Relaxed point defects in Zn3SeS2 (Cc)

Each is one defect in a periodic cell, named by the atoms that it adds and removes. Nearby atoms may have rearranged, and its site needn't be the most stable one. Unless it was free, the lattice is the bulk crystal's, which may come from another functional.

One interstitial Cd atom (CdS16Se8Zn24), loosely relaxed in r2SCAN:
49
Lattice="-5.591 5.815 6.3269 -5.591 -5.815 6.3269 7.8334 5.815 6.3268" pbc="T T T"
Zn -1.044 -1.078 3.057
S -2.075 0.949 3.577
S 1.199 2.938 4.027
Zn -2.19 0.958 5.783
Zn -5.483 -1.017 6.292
Zn -2.119 4.812 6.303
Zn 1.208 2.954 6.387
Zn 4.605 4.77 6.529
S -3.286 2.887 6.612
S -3.237 -0.974 6.719
Se 0.005 0.975 7.123
S 3.413 2.873 7.153
S -0.007 4.749 7.263
Cd -2.778 0.979 8.353
Zn -6.532 -2.889 9.425
Zn -6.689 1.045 9.509
Zn 3.413 2.835 9.486
Zn 3.457 6.867 9.502
Zn 0.029 1.057 9.63
Zn -0.043 4.841 9.581
Zn -3.251 6.854 9.56
Zn 0.034 8.642 9.554
Zn -3.415 -0.825 10.063
Zn -3.248 2.699 10.069
Se -7.779 -0.973 10.194
S -7.798 2.924 10.215
Se 2.294 4.86 10.21
S 2.257 8.728 10.182
S 2.28 0.964 10.288
Se -4.381 4.802 10.312
S -1.08 6.772 10.344
Se -1.012 -1.015 10.447
S -0.959 2.97 10.532
S -4.764 0.957 10.78
Zn 2.32 8.784 12.493
Zn 2.261 0.965 12.628
Zn -7.695 2.921 12.557
Zn -1.104 6.779 12.684
Zn -0.954 2.995 12.833
Zn -4.385 4.784 12.763
Zn -4.641 0.948 13.037
Se -2.21 0.983 13.432
S 1.282 2.918 13.441
Se 1.233 6.806 13.417
S 1.263 10.634 13.403
Se -8.861 0.978 13.45
S -2.175 4.867 13.486
S -5.595 2.968 13.573
Zn -2.272 4.851 15.816

One interstitial Cd atom (CdS16Se8Zn24, charge +1, atomic moments summing to 0.7 μB), relaxed in r2SCAN:
49
Lattice="-5.591 5.815 6.3269 -5.591 -5.815 6.3269 7.8334 5.815 6.3268" pbc="T T T"
Zn -1.134 -1.009 3.114
Zn -1.039 2.856 3.121
S -2.199 0.954 3.81
S 1.122 2.849 4.025
Zn -2.358 1.006 6.033
Zn -5.582 -4.851 6.365
Zn -5.58 -1.033 6.361
Zn 1.226 3.031 6.371
Zn -2.16 4.798 6.367
Zn 4.544 4.778 6.473
S -3.373 2.941 7.043
S -3.35 -1.007 7.064
Se 0.127 0.975 7.095
S 6.768 4.859 7.122
S 3.406 2.884 7.156
S 0.025 4.838 7.163
Cd -2.101 0.9 8.639
Zn 3.466 2.875 9.487
Zn -0.003 4.874 9.499
Zn 3.386 6.865 9.502
Zn 0.092 8.612 9.481
Zn -3.517 -1.09 9.581
Zn -6.699 1.038 9.553
Zn -3.37 2.935 9.582
Zn -3.235 6.848 9.567
Zn 0.301 1.082 9.702
Se -7.775 -1.004 10.274
S 2.432 0.96 10.349
S -7.779 2.942 10.298
Se 2.296 4.843 10.272
Se -4.452 4.878 10.327
S -1.062 6.777 10.318
S 2.275 8.743 10.268
Se -1.024 -1.04 10.358
S -4.534 0.948 10.371
S -1.018 2.98 10.378
Zn -7.744 2.954 12.63
Zn 2.258 8.809 12.593
Zn -4.558 0.958 12.697
Zn -1.019 2.982 12.715
Zn -1.138 6.786 12.656
Zn -4.359 4.714 12.76
Se -2.224 0.987 13.418
Se -8.878 0.983 13.483
S -5.572 2.893 13.482
S 1.185 2.879 13.457
S -2.168 4.852 13.469
Se 1.162 6.809 13.452
Zn -2.23 4.812 15.793

One interstitial Cd atom (CdS32Se16Zn48, charge +2), relaxed in r2SCAN:
97
Lattice="4.4698 0 -12.6538 -13.4244 0 0.0001 -6.7122 11.6299 0" pbc="T T T"
Zn -2.254 0.958 -12.651
Zn 1.21 2.967 -12.651
Zn -2.117 4.709 -12.58
Zn -8.875 4.771 -12.576
Zn -8.878 8.792 -12.649
Zn -12.205 10.625 -12.571
Zn -5.563 10.575 -12.578
Se -3.324 6.779 -11.853
Se -6.658 0.994 -11.833
Se 0.05 0.984 -11.83
S -10.022 2.885 -11.823
S -3.311 2.873 -11.825
S -6.661 4.847 -11.839
S 0.062 4.837 -11.824
Se -10.02 6.8 -11.829
S -13.369 8.693 -11.827
S -6.679 8.69 -11.828
S -10.011 10.662 -11.826
S -3.308 10.67 -11.835
Cd -2.16 8.75 -10.282
Zn -3.251 2.777 -9.497
Zn -9.966 2.896 -9.493
Zn -6.778 4.83 -9.516
Zn 0.008 4.816 -9.501
Zn -6.656 8.639 -9.502
Zn -10.029 10.699 -9.499
Zn -6.598 1.095 -9.426
Zn 0.037 1.071 -9.412
Zn -9.938 6.828 -9.411
Zn -3.507 10.88 -9.368
Zn -3.419 6.621 -9.29
Zn -13.075 8.619 -9.347
S -4.419 0.941 -8.656
S -7.794 2.924 -8.656
S -1.087 2.954 -8.658
Se -11.135 4.855 -8.66
S -7.748 6.765 -8.664
S -1.066 6.772 -8.652
S -4.422 8.749 -8.658
Se -7.743 10.647 -8.672
S 2.233 1.098 -8.612
Se -4.502 4.683 -8.625
S -10.989 8.757 -8.607
Se -14.474 10.661 -8.638
Zn -11.202 1.005 -6.257
Zn -4.482 0.965 -6.311
Zn -7.736 2.986 -6.308
Zn -1.033 2.978 -6.31
Zn -14.551 6.775 -6.256
Zn -7.847 6.767 -6.319
Zn -11.086 8.8 -6.251
Zn -4.373 8.801 -6.26
Zn -4.39 4.742 -6.186
Zn -11.091 4.771 -6.23
Zn -14.463 10.577 -6.154
Zn -7.742 10.597 -6.241
Se -8.891 0.989 -5.502
Se -2.182 0.984 -5.505
S -12.268 2.908 -5.48
S -5.55 2.866 -5.48
S -8.886 4.848 -5.499
S -2.18 4.847 -5.496
Se -12.246 6.799 -5.501
Se -5.531 6.788 -5.542
S -15.61 8.69 -5.477
S -8.884 8.697 -5.518
S -12.247 10.667 -5.494
S -5.525 10.681 -5.528
Zn -8.968 4.842 -3.158
Zn -2.247 4.844 -3.151
Zn -8.921 8.649 -3.196
Zn -5.58 10.722 -3.199
Zn -8.859 1.053 -3.069
Zn -2.154 1.056 -3.075
Zn -12.22 2.85 -3.143
Zn -5.504 2.822 -3.139
Zn -5.485 6.809 -3.124
Zn -12.234 6.865 -3.072
Zn -15.568 8.64 -3.129
Zn -12.323 10.674 -3.148
S -6.662 8.748 -2.514
S -6.659 0.963 -2.328
S 0.056 0.971 -2.335
S -10.019 2.933 -2.333
S -3.307 2.935 -2.332
Se -13.373 4.837 -2.341
Se -6.663 4.827 -2.342
S -10.015 6.776 -2.347
S -3.304 6.773 -2.333
S -13.373 8.756 -2.331
Se -16.725 10.643 -2.34
Se -10.013 10.648 -2.343
Zn -6.642 8.791 -0.299
Zn -13.41 1.009 -0.007
Zn -9.972 2.987 0
Zn -16.775 6.733 -0.004
Zn -10.152 6.782 -0.029
